Relaxed structures from a DFT study of cyclo[C(CH(CH3)2)CH2CH2C(CH3)CHCH] adsorbed on Ru(0001)

They can include metastable forms and reference structures, such as a clean host or a free molecule. Learned potentials proposed many of the starting structures, and made any amorphous part.

A slab (C10H16Ru100), relaxed in rev-vdW-DF2 with the first 50 atoms held:
126
Lattice="13.5531 0 0 -6.7765 11.7373 0 0 0 25" pbc="T T F"
Ru 0 1.565 6
Ru 2.711 1.565 6
Ru 5.421 1.565 6
Ru 8.132 1.565 6
Ru 10.842 1.565 6
Ru -1.355 3.912 6
Ru 1.355 3.912 6
Ru 4.066 3.912 6
Ru 6.777 3.912 6
Ru 9.487 3.912 6
Ru -2.711 6.26 6
Ru 0 6.26 6
Ru 2.711 6.26 6
Ru 5.421 6.26 6
Ru 8.132 6.26 6
Ru -4.066 8.607 6
Ru -1.355 8.607 6
Ru 1.355 8.607 6
Ru 4.066 8.607 6
Ru 6.776 8.607 6
Ru -5.421 10.955 6
Ru -2.711 10.955 6
Ru 0 10.955 6
Ru 2.711 10.955 6
Ru 5.421 10.955 6
Ru 1.355 0.782 8.138
Ru 4.066 0.782 8.138
Ru 6.777 0.782 8.138
Ru 9.487 0.782 8.138
Ru 12.198 0.782 8.138
Ru 0 3.13 8.138
Ru 2.711 3.13 8.138
Ru 5.421 3.13 8.138
Ru 8.132 3.13 8.138
Ru 10.843 3.13 8.138
Ru -1.355 5.477 8.138
Ru 1.355 5.477 8.138
Ru 4.066 5.477 8.138
Ru 6.777 5.477 8.138
Ru 9.487 5.477 8.138
Ru -2.711 7.825 8.138
Ru 0 7.825 8.138
Ru 2.711 7.825 8.138
Ru 5.421 7.825 8.138
Ru 8.132 7.825 8.138
Ru -4.066 10.172 8.138
Ru -1.355 10.172 8.138
Ru 1.355 10.172 8.138
Ru 4.066 10.172 8.138
Ru 6.777 10.172 8.138
Ru -0.004 1.574 10.262
Ru 2.691 1.554 10.283
Ru 5.416 1.563 10.278
Ru 8.13 1.562 10.275
Ru 10.834 1.564 10.277
Ru -1.347 3.907 10.276
Ru 1.354 3.919 10.251
Ru 4.073 3.915 10.28
Ru 6.778 3.908 10.275
Ru 9.486 3.911 10.28
Ru -2.711 6.263 10.277
Ru -0.001 6.26 10.265
Ru 2.707 6.26 10.278
Ru 5.416 6.255 10.278
Ru 8.129 6.261 10.271
Ru -4.065 8.601 10.276
Ru -1.357 8.609 10.268
Ru 1.355 8.611 10.272
Ru 4.063 8.607 10.272
Ru 6.776 8.601 10.277
Ru 5.42 10.949 10.281
Ru -5.42 10.968 10.281
Ru -2.708 10.959 10.273
Ru 0 10.952 10.276
Ru 2.707 10.954 10.27
Ru 4.094 0.778 12.332
Ru 6.765 0.783 12.345
Ru 9.48 0.781 12.341
Ru 2.732 3.14 12.338
Ru 5.437 3.125 12.337
Ru 8.131 3.123 12.342
Ru 10.806 3.155 12.329
Ru -1.378 5.503 12.327
Ru 1.358 5.51 12.323
Ru 4.077 5.488 12.337
Ru 6.776 5.473 12.339
Ru 9.486 5.476 12.34
Ru -2.701 7.816 12.338
Ru -0.003 7.834 12.334
Ru 2.713 7.823 12.339
Ru 5.409 7.815 12.341
Ru 8.131 7.798 12.33
Ru 6.779 10.111 12.334
Ru -4.038 10.152 12.339
Ru -1.344 10.168 12.336
Ru 1.359 10.17 12.341
Ru 4.054 10.159 12.334
Ru 1.337 0.732 12.45
Ru 12.146 0.737 12.355
Ru -0.008 3.195 12.48
H 2.889 3.14 14.237
C -0.121 1.176 14.253
H 12.528 0.498 14.355
H 7.19 10.277 14.448
C -0.4 2.583 14.517
H -3.747 10.295 14.476
C 1.141 0.567 14.629
C 0.669 3.511 14.656
H -1.409 2.851 14.851
C 2.044 2.954 14.993
H -0.641 5.212 15.037
H 1.091 5.634 14.961
C -5.757 10.882 15.187
C 0.373 4.856 15.281
H 3.105 1.11 15.368
C 2.068 1.483 15.414
C -4.421 10.175 15.362
H -4.553 9.098 15.535
H 2.461 3.569 15.813
H -3.849 10.598 16.205
H 0.458 4.777 16.382
H 5.991 11.272 16.377
H 1.766 1.442 16.482
C 6.989 10.826 16.495
H 6.856 9.78 16.81
H -6.042 11.356 17.307

A slab (C10H16Ru100), relaxed in rev-vdW-DF2 with the first 50 atoms held:
126
Lattice="13.5531 0 0 -6.7765 11.7373 0 0 0 25" pbc="T T F"
Ru 0 1.565 6
Ru 2.711 1.565 6
Ru 5.421 1.565 6
Ru 8.132 1.565 6
Ru 10.842 1.565 6
Ru -1.355 3.912 6
Ru 1.355 3.912 6
Ru 4.066 3.912 6
Ru 6.777 3.912 6
Ru 9.487 3.912 6
Ru -2.711 6.26 6
Ru 0 6.26 6
Ru 2.711 6.26 6
Ru 5.421 6.26 6
Ru 8.132 6.26 6
Ru -4.066 8.607 6
Ru -1.355 8.607 6
Ru 1.355 8.607 6
Ru 4.066 8.607 6
Ru 6.776 8.607 6
Ru -5.421 10.955 6
Ru -2.711 10.955 6
Ru 0 10.955 6
Ru 2.711 10.955 6
Ru 5.421 10.955 6
Ru 1.355 0.782 8.138
Ru 4.066 0.782 8.138
Ru 6.777 0.782 8.138
Ru 9.487 0.782 8.138
Ru 12.198 0.782 8.138
Ru 0 3.13 8.138
Ru 2.711 3.13 8.138
Ru 5.421 3.13 8.138
Ru 8.132 3.13 8.138
Ru 10.843 3.13 8.138
Ru -1.355 5.477 8.138
Ru 1.355 5.477 8.138
Ru 4.066 5.477 8.138
Ru 6.777 5.477 8.138
Ru 9.487 5.477 8.138
Ru -2.711 7.825 8.138
Ru 0 7.825 8.138
Ru 2.711 7.825 8.138
Ru 5.421 7.825 8.138
Ru 8.132 7.825 8.138
Ru -4.066 10.172 8.138
Ru -1.355 10.172 8.138
Ru 1.355 10.172 8.138
Ru 4.066 10.172 8.138
Ru 6.777 10.172 8.138
Ru -0.004 1.565 10.273
Ru 2.71 1.564 10.274
Ru 5.418 1.568 10.267
Ru 8.126 1.568 10.262
Ru 10.839 1.585 10.287
Ru -1.363 3.905 10.276
Ru 1.359 3.912 10.278
Ru 4.066 3.912 10.279
Ru 6.785 3.905 10.28
Ru 9.476 3.913 10.259
Ru -2.71 6.26 10.278
Ru 0.007 6.264 10.272
Ru 2.711 6.261 10.27
Ru 5.422 6.261 10.282
Ru 8.132 6.264 10.28
Ru -4.069 8.612 10.269
Ru -1.355 8.613 10.272
Ru 1.359 8.615 10.276
Ru 4.07 8.608 10.276
Ru 6.778 8.611 10.276
Ru -5.42 10.954 10.275
Ru -2.714 10.953 10.268
Ru -0.001 10.952 10.274
Ru 2.713 10.95 10.28
Ru 5.422 10.96 10.279
Ru 1.356 0.783 12.341
Ru 4.043 0.782 12.329
Ru 6.749 0.768 12.327
Ru 9.485 0.759 12.34
Ru 12.217 0.766 12.334
Ru 0.03 3.119 12.334
Ru 2.714 3.127 12.344
Ru 5.39 3.138 12.336
Ru -1.3 5.515 12.318
Ru 1.373 5.484 12.331
Ru 4.067 5.479 12.341
Ru 6.742 5.496 12.331
Ru 9.511 5.526 12.347
Ru -2.706 7.838 12.331
Ru 0 7.836 12.338
Ru 2.714 7.828 12.339
Ru 5.428 7.828 12.343
Ru 8.133 7.826 12.34
Ru -4.062 10.171 12.341
Ru -1.359 10.156 12.33
Ru 1.358 10.151 12.333
Ru 4.078 10.162 12.339
Ru 6.772 10.178 12.346
Ru 8.067 3.103 12.501
Ru 10.889 3.168 12.457
H 9.379 0.615 14.248
C 9.956 4.197 14.312
H 6.365 0.349 14.442
C 8.555 3.829 14.5
H 10.189 5.281 14.453
C 11.026 3.275 14.635
C 8.152 2.476 14.7
H 7.88 4.63 14.823
H -1.03 4.867 14.756
H 6.065 2.91 14.908
C 9.237 1.456 15.016
H -0.368 3.222 14.97
C -1.244 3.867 15.178
H 11.372 1.257 15.32
C 6.313 0.844 15.443
C 10.595 2.037 15.398
C 6.818 2.283 15.431
H 5.256 0.799 15.746
H 8.888 0.817 15.847
H 6.892 0.2 16.123
H -1.31 3.982 16.279
H 10.551 2.323 16.471
C 6.927 2.795 16.879
H 7.179 3.865 16.913
H 7.705 2.242 17.432
H 5.974 2.651 17.409

A slab (C10H16Ru100), relaxed in rev-vdW-DF2 with the first 50 atoms held:
126
Lattice="13.5531 0 0 -6.7765 11.7373 0 0 0 25" pbc="T T F"
Ru 0 1.565 6
Ru 2.711 1.565 6
Ru 5.421 1.565 6
Ru 8.132 1.565 6
Ru 10.842 1.565 6
Ru -1.355 3.912 6
Ru 1.355 3.912 6
Ru 4.066 3.912 6
Ru 6.777 3.912 6
Ru 9.487 3.912 6
Ru -2.711 6.26 6
Ru 0 6.26 6
Ru 2.711 6.26 6
Ru 5.421 6.26 6
Ru 8.132 6.26 6
Ru -4.066 8.607 6
Ru -1.355 8.607 6
Ru 1.355 8.607 6
Ru 4.066 8.607 6
Ru 6.776 8.607 6
Ru -5.421 10.955 6
Ru -2.711 10.955 6
Ru 0 10.955 6
Ru 2.711 10.955 6
Ru 5.421 10.955 6
Ru 1.355 0.782 8.138
Ru 4.066 0.782 8.138
Ru 6.777 0.782 8.138
Ru 9.487 0.782 8.138
Ru 12.198 0.782 8.138
Ru 0 3.13 8.138
Ru 2.711 3.13 8.138
Ru 5.421 3.13 8.138
Ru 8.132 3.13 8.138
Ru 10.843 3.13 8.138
Ru -1.355 5.477 8.138
Ru 1.355 5.477 8.138
Ru 4.066 5.477 8.138
Ru 6.777 5.477 8.138
Ru 9.487 5.477 8.138
Ru -2.711 7.825 8.138
Ru 0 7.825 8.138
Ru 2.711 7.825 8.138
Ru 5.421 7.825 8.138
Ru 8.132 7.825 8.138
Ru -4.066 10.172 8.138
Ru -1.355 10.172 8.138
Ru 1.355 10.172 8.138
Ru 4.066 10.172 8.138
Ru 6.777 10.172 8.138
Ru -0.008 1.574 10.277
Ru 2.712 1.566 10.278
Ru 5.417 1.565 10.28
Ru 8.132 1.567 10.274
Ru 10.837 1.569 10.281
Ru -1.352 3.913 10.274
Ru 1.352 3.913 10.27
Ru 4.064 3.914 10.275
Ru 6.774 3.916 10.273
Ru 9.488 3.918 10.278
Ru -2.709 6.261 10.279
Ru 0.002 6.261 10.272
Ru 2.709 6.262 10.274
Ru 5.421 6.266 10.278
Ru 8.13 6.255 10.28
Ru -4.072 8.605 10.263
Ru -1.353 8.61 10.265
Ru 1.354 8.606 10.269
Ru 4.066 8.612 10.271
Ru 6.782 8.619 10.276
Ru -5.424 10.948 10.275
Ru -2.721 10.951 10.274
Ru 0.001 10.953 10.281
Ru 2.704 10.957 10.274
Ru 5.423 10.953 10.277
Ru 1.379 0.814 12.348
Ru 4.1 0.801 12.333
Ru 6.778 0.782 12.339
Ru 9.458 0.795 12.33
Ru 12.156 0.806 12.342
Ru 5.419 3.128 12.341
Ru 8.132 3.131 12.339
Ru 10.837 3.147 12.34
Ru -0.004 3.163 12.334
Ru 2.724 3.155 12.336
Ru -1.352 5.472 12.34
Ru 1.356 5.474 12.341
Ru 4.067 5.483 12.339
Ru 6.77 5.482 12.34
Ru 9.489 5.473 12.338
Ru -2.667 7.794 12.329
Ru 0.014 7.824 12.337
Ru 2.71 7.819 12.336
Ru 5.399 7.797 12.329
Ru -1.326 10.185 12.329
Ru 1.351 10.17 12.34
Ru 4.026 10.152 12.334
Ru 8.139 7.788 12.361
Ru -4.023 10.143 12.415
Ru 6.759 10.207 12.445
H 1.599 1.178 14.129
H 11.84 0.769 14.3
C -5.21 9.249 14.328
H 8.405 8.138 14.473
C 7.027 9.819 14.572
C -3.992 9.996 14.578
H 4.305 10.031 14.552
C 6.844 11.231 14.641
H -2.715 8.215 14.673
C 1.303 0.337 14.886
H 6.245 9.134 14.903
H -1.87 9.752 15.022
C 12.279 0.077 15.103
C -2.827 9.215 15.146
H 3.442 0.223 15.2
C -4.22 11.308 15.302
C 4.426 10.771 15.377
H 3.45 11.254 15.519
H 1.071 1.057 15.687
H -0.645 1.962 16.06
H -2.975 9.033 16.23
C 12.374 1.034 16.304
H 4.664 10.184 16.281
H -4.314 11.076 16.387
H 11.359 1.319 16.615
H 12.87 0.547 17.159

A slab (C10H16Ru100), relaxed in rev-vdW-DF2 with the first 50 atoms held:
126
Lattice="13.5531 0 0 -6.7765 11.7373 0 0 0 25" pbc="T T F"
Ru 0 1.565 6
Ru 2.711 1.565 6
Ru 5.421 1.565 6
Ru 8.132 1.565 6
Ru 10.842 1.565 6
Ru -1.355 3.912 6
Ru 1.355 3.912 6
Ru 4.066 3.912 6
Ru 6.777 3.912 6
Ru 9.487 3.912 6
Ru -2.711 6.26 6
Ru 0 6.26 6
Ru 2.711 6.26 6
Ru 5.421 6.26 6
Ru 8.132 6.26 6
Ru -4.066 8.607 6
Ru -1.355 8.607 6
Ru 1.355 8.607 6
Ru 4.066 8.607 6
Ru 6.776 8.607 6
Ru -5.421 10.955 6
Ru -2.711 10.955 6
Ru 0 10.955 6
Ru 2.711 10.955 6
Ru 5.421 10.955 6
Ru 1.355 0.782 8.138
Ru 4.066 0.782 8.138
Ru 6.777 0.782 8.138
Ru 9.487 0.782 8.138
Ru 12.198 0.782 8.138
Ru 0 3.13 8.138
Ru 2.711 3.13 8.138
Ru 5.421 3.13 8.138
Ru 8.132 3.13 8.138
Ru 10.843 3.13 8.138
Ru -1.355 5.477 8.138
Ru 1.355 5.477 8.138
Ru 4.066 5.477 8.138
Ru 6.777 5.477 8.138
Ru 9.487 5.477 8.138
Ru -2.711 7.825 8.138
Ru 0 7.825 8.138
Ru 2.711 7.825 8.138
Ru 5.421 7.825 8.138
Ru 8.132 7.825 8.138
Ru -4.066 10.172 8.138
Ru -1.355 10.172 8.138
Ru 1.355 10.172 8.138
Ru 4.066 10.172 8.138
Ru 6.777 10.172 8.138
Ru 0 1.567 10.285
Ru 2.71 1.568 10.274
Ru 5.421 1.565 10.275
Ru 8.125 1.563 10.279
Ru 10.84 1.561 10.287
Ru -1.361 3.914 10.271
Ru 1.356 3.909 10.266
Ru 4.062 3.91 10.269
Ru 6.777 3.915 10.271
Ru 9.483 3.905 10.256
Ru -2.706 6.269 10.259
Ru -0.004 6.257 10.28
Ru 2.715 6.264 10.278
Ru 5.418 6.259 10.277
Ru 8.13 6.26 10.278
Ru -4.061 8.613 10.266
Ru -1.361 8.606 10.267
Ru 1.352 8.609 10.286
Ru 4.058 8.606 10.279
Ru 6.758 8.615 10.281
Ru -5.425 10.957 10.272
Ru -2.71 10.952 10.277
Ru -0.002 10.957 10.277
Ru 2.708 10.957 10.275
Ru 5.422 10.959 10.277
Ru 1.361 0.775 12.344
Ru 4.064 0.783 12.341
Ru 6.773 0.78 12.345
Ru 9.48 0.781 12.342
Ru 12.196 0.779 12.345
Ru 0.015 3.097 12.342
Ru 2.726 3.111 12.33
Ru 5.422 3.132 12.34
Ru 8.114 3.117 12.337
Ru 10.836 3.09 12.338
Ru 1.389 5.475 12.334
Ru 4.09 5.477 12.337
Ru 6.751 5.46 12.332
Ru 9.485 5.492 12.344
Ru 0.008 7.839 12.345
Ru 2.714 7.836 12.338
Ru 5.395 7.824 12.34
Ru 8.098 7.848 12.337
Ru -4.053 10.206 12.33
Ru -1.359 10.182 12.34
Ru 1.353 10.178 12.343
Ru 4.063 10.174 12.34
Ru 6.756 10.194 12.334
Ru -1.318 5.451 12.412
Ru -2.777 7.843 12.402
C -2.46 5.011 14.419
H 1.621 5.581 14.418
C 9.93 5.88 14.413
H -0.259 7.502 14.412
H 8.015 7.86 14.357
H -0.14 3.535 14.498
C -3.354 7.35 14.483
H 10.899 3.939 14.613
C -1.111 5.471 14.615
C -4.593 8.097 14.941
H 9.052 5.495 14.957
H -4.462 9.19 14.961
C -0.904 6.896 15.121
C -0.132 4.433 15.181
H 2.019 4.105 15.346
C 1.303 4.936 15.281
C -2.185 7.667 15.416
H -1.979 8.75 15.428
H -0.281 6.877 16.034
H 8.657 7.766 15.958
H 1.449 5.587 16.158
H -2.516 7.394 16.444
H -1.563 3.406 16.495
C -0.589 3.91 16.554
H 0.142 3.193 16.955
H -0.675 4.744 17.271
